Relaxed structures: Cu10Sn3 with Pd on 2 of 20 Cu sites and Ga on 2 of 6 Sn sites

The cell and atoms relaxed within their starting symmetry. The learned potential PET-MAD chose the sites of any additives.

The crystal (Cu18Ga2Pd2Sn4), relaxed in r2SCAN:
26
Lattice="7.2306 0.0091 0.0105 -3.6073 6.2476 -0.013 0.0115 -0.0096 7.8468" pbc="T T T"
Cu 4.834 0.187 0.388
Cu -0.043 4.224 0.398
Pd 1.32 1.994 0.462
Cu 4.651 4.09 0.519
Sn -0.988 2 1.824
Cu 3.624 2.092 1.82
Sn 2.335 4.364 1.783
Sn -1.362 6.094 1.826
Cu 4.647 4.072 3.115
Pd 4.857 0.134 3.181
Cu -0.031 4.106 3.217
Cu 1.362 1.975 3.254
Cu 0.026 0.004 4.339
Cu 3.614 2.075 4.443
Cu -1.058 2.201 4.491
Cu 2.237 4.152 4.45
Cu -1.113 6.12 4.479
Ga 4.945 0.148 5.741
Ga 1.298 1.93 5.745
Cu 0.091 4.171 5.728
Sn 4.693 4.191 5.742
Cu 3.643 2.073 7.048
Cu -1.096 2.209 7.002
Cu 2.23 4.221 6.994
Cu -1.076 6.12 6.989
Cu 7.222 0.019 7.134
